Relaxed crystal structures

Si3P4 (P-43m), relaxed in r2SCAN:
{"group": "P-43m", "cell": {"a": 5.083}, "sites": [["Si", "3c", 0, 0.5, 0.5], ["P", "4e", 0.2274, 0.2274, 0.2274]]}

SiPN3 (Cc), relaxed in r2SCAN:
{"group": "Cc", "cell": {"a": 5.249, "b": 9.133, "c": 9.361, "beta": 89.82}, "sites": [["Si", "4a", 0.162, 0.1612, 0.139], ["Si", "4a", 0.8381, 0.1593, 0.3905], ["P", "4a", 0.1536, 0.1689, 0.6368], ["P", "4a", 0.8322, 0.1712, 0.8855], ["N", "4a", 0.1284, 0.2106, 0.316], ["N", "4a", 0.8769, 0.2156, 0.5655], ["N", "4a", 0.1161, 0.2209, 0.8095], ["N", "4a", 0.8683, 0.2152, 0.0599], ["N", "4a", 0.2325, 0.9897, 0.1067], ["N", "4a", 0.7632, 0.989, 0.3557]]}

Si3P4 (I-42m), relaxed in r2SCAN:
{"group": "I-42m", "cell": {"a": 5.109, "c": 10.228}, "sites": [["Si", "2b", 0, 0, 0.5], ["Si", "4d", 0, 0.5, 0.25], ["P", "8i", 0.2344, 0.2344, 0.1158]]}
